Relaxed structures from a DFT study of a free-standing 0.96 nm diameter [100] nanowire of TiN (Fm-3m); 32 atoms per repeat

They can include metastable forms, forms that only their symmetry keeps from distorting, and reference structures, such as a clean host or a free molecule. Many lattices were held, and may come from another functional.

A wire (16 N and 16 Ti atoms), relaxed in PBEsol:
32
Lattice="4.2346 0 0 0 20 0 0 -10 17.3205" pbc="T F F"
N 0 5 4.278
Ti 2.117 5 4.461
N 2.117 3.468 5.645
N 2.117 6.532 5.645
Ti 0 3.559 5.795
Ti 0 6.441 5.795
N 0 1.985 7.128
N 0 8.015 7.128
Ti 2.117 2.135 7.219
N 0 5 7.157
Ti 2.117 5 7.206
Ti 2.117 7.865 7.219
N 2.117 0.618 8.66
Ti 0 0.801 8.66
Ti 0 3.546 8.66
N 2.117 3.497 8.66
Ti 0 6.454 8.66
N 2.117 6.504 8.66
Ti 0 9.199 8.66
N 2.117 9.382 8.66
Ti 2.117 2.135 10.101
Ti 2.117 5 10.114
Ti 2.117 7.865 10.101
N 0 1.985 10.193
N 0 5 10.164
N 0 8.015 10.193
Ti 0 3.559 11.525
Ti 0 6.441 11.525
N 2.117 3.468 11.676
N 2.117 6.532 11.676
Ti 2.117 5 12.859
N 0 5 13.043

A wire (16 N and 16 Ti atoms), relaxed in r2SCAN:
32
Lattice="4.2346 0 0 0 20 0 0 -10 17.3205" pbc="T F F"
N 4.228 4.996 4.254
Ti 2.108 5.016 4.437
N 2.109 3.472 5.642
N 2.111 6.564 5.601
Ti 4.226 3.566 5.782
Ti 4.228 6.487 5.775
N 4.227 1.973 7.112
N 4.227 4.982 7.135
N 4.231 8.079 7.095
Ti 2.11 2.121 7.219
Ti 2.11 5.054 7.199
Ti 2.113 7.9 7.189
N 2.112 0.589 8.642
N 2.111 3.477 8.638
Ti 4.231 6.486 8.612
Ti 4.228 0.769 8.661
Ti 4.228 3.514 8.711
N 2.113 6.522 8.683
Ti 4.232 9.23 8.659
N 2.116 9.411 8.678
Ti 2.112 2.099 10.133
Ti 2.114 4.944 10.12
Ti 2.115 7.881 10.101
N 4.23 1.92 10.225
N 4.231 5.017 10.184
N 4.233 8.027 10.21
Ti 4.232 3.515 11.546
Ti 4.233 6.434 11.537
N 2.115 3.437 11.721
N 2.116 6.526 11.677
Ti 2.116 4.985 12.885
N 4.234 5.005 13.067

A wire (16 N and 16 Ti atoms, net moment 1.7 μB), relaxed in r2SCAN:
32
Lattice="4.2346 0 0 0 20 0 0 -10 17.3205" pbc="T F F"
N 4.222 5.007 4.266
Ti 2.102 5.006 4.447
N 2.105 3.467 5.643
N 2.106 6.54 5.648
Ti 4.222 3.533 5.785
Ti 4.223 6.474 5.789
N 4.225 1.93 7.085
N 4.224 5.002 7.125
N 4.228 8.073 7.093
Ti 2.108 2.098 7.202
Ti 2.107 5.001 7.224
Ti 2.111 7.905 7.21
N 2.111 0.581 8.656
Ti 4.228 0.761 8.656
N 2.111 3.476 8.66
Ti 4.228 3.478 8.658
N 2.113 6.524 8.661
Ti 4.23 6.519 8.662
Ti 4.232 9.239 8.665
N 2.115 9.419 8.665
Ti 2.114 2.095 10.111
Ti 2.118 5.001 10.096
Ti 2.117 7.901 10.118
N 4.232 1.927 10.229
N 0 4.997 10.195
N 0 8.069 10.234
Ti 0.002 3.527 11.531
Ti 0.003 6.466 11.535
N 2.119 3.461 11.672
N 2.121 6.534 11.678
Ti 2.123 4.995 12.874
N 0.004 4.994 13.054
